Crystal record: Ca4TaSbN6 (C2)

This crystal was derived from Ca2NbN3 (C2/c; itself a constructed crystal) by replacing Nb by Ta, then replacing 50% of the Ta by Sb in an ordered pattern.

We optimised the atoms and lattice with plane-wave HSE06 in our DFT code, keeping the symmetry. We then ran G0W0@HSE06 (VASP) on the result. For comparison we relaxed it with r2SCAN (our DFT code).

Computing times, on virtual CPUs of a shared AMD EPYC server
Method | k-points | One run
HSE06 (our DFT code) | 5×5×5 | 77 s on 4 CPUs
r2SCAN (our DFT code) | 5×5×5 | 85 s on 1 CPU
r2SCAN+SOC (our DFT code) | 5×5×5 | 2.8 min on 2 CPUs
HSEsol+SOC (our DFT code) | 3×3×3 | 6.1 min on 2 CPUs
G0W0@HSE06 (VASP) | 2×2×2 | not given
evGW@r2SCAN (VASP) | 2×2×2 | not given
One run is the wall time to compute the 12-atom cell from scratch, at fixed geometry with those k-points, plus any analysis of its bands, orbitals and charges, which differs between methods. Semilocal runs correct the energies, forces and stresses of HSEsol+SOC (our DFT code) for a coarse k-mesh, and a single run's time leaves them out.

The G0W0@HSE06 gap is rough, as its basis and k-mesh aren't fully converged. Spin-orbit coupling is left out of the properties listed below, though the crystal holds Sb.

Method | Band gap (eV) | Formation energy (eV/atom) | Volume per atom (Å³) | Harmonic-mean hole mass (m_e)
HSE06 | 2.50 | −0.863 | 15.63 | n/a
G0W0@HSE06 | 2.85 | n/a | n/a | n/a
r2SCAN | 1.72 | −1.035 | 15.68 | 0.53

In HSE06 the gap is direct. evGW@r2SCAN tends to overestimate gaps. The self-consistent evGW@r2SCAN in the program VASP gives a band gap of 2.89 eV.

At 0 K, HSE06 finds no imaginary vibration at the zone centre. Its HSE06 energy of mixing from Ca2TaN3 and Ca2SbN3 in the C2/c structure is +32 meV/atom.

{"space_group": "C2 (No. 5)", "abc_angstrom": [10.426, 6.774, 6], "angles": [90, 117.75, 90], "sites": [["N", "2a", 0, 0.1255, 0], ["N", "2b", 0, 0.866, 0.5], ["N", "4c", 0.1444, 0.4388, 0.8048], ["N", "4c", 0.1399, 0.5641, 0.3115], ["Ca", "4c", 0.1671, 0.0858, 0.8311], ["Ca", "4c", 0.1659, 0.9158, 0.3298], ["Sb", "2a", 0, 0.4176, 0], ["Ta", "2b", 0, 0.5818, 0.5]]}